Relaxed crystal structures

Li2ZnSnTe4 (I-42m), relaxed in r2SCAN:
{"group": "I-42m", "cell": {"a": 6.185, "c": 13.048}, "sites": [["Li", "4d", 0, 0.5, 0.25], ["Zn", "2a", 0, 0, 0], ["Sn", "2b", 0, 0, 0.5], ["Te", "8i", 0.2423, 0.2423, 0.1245]]}
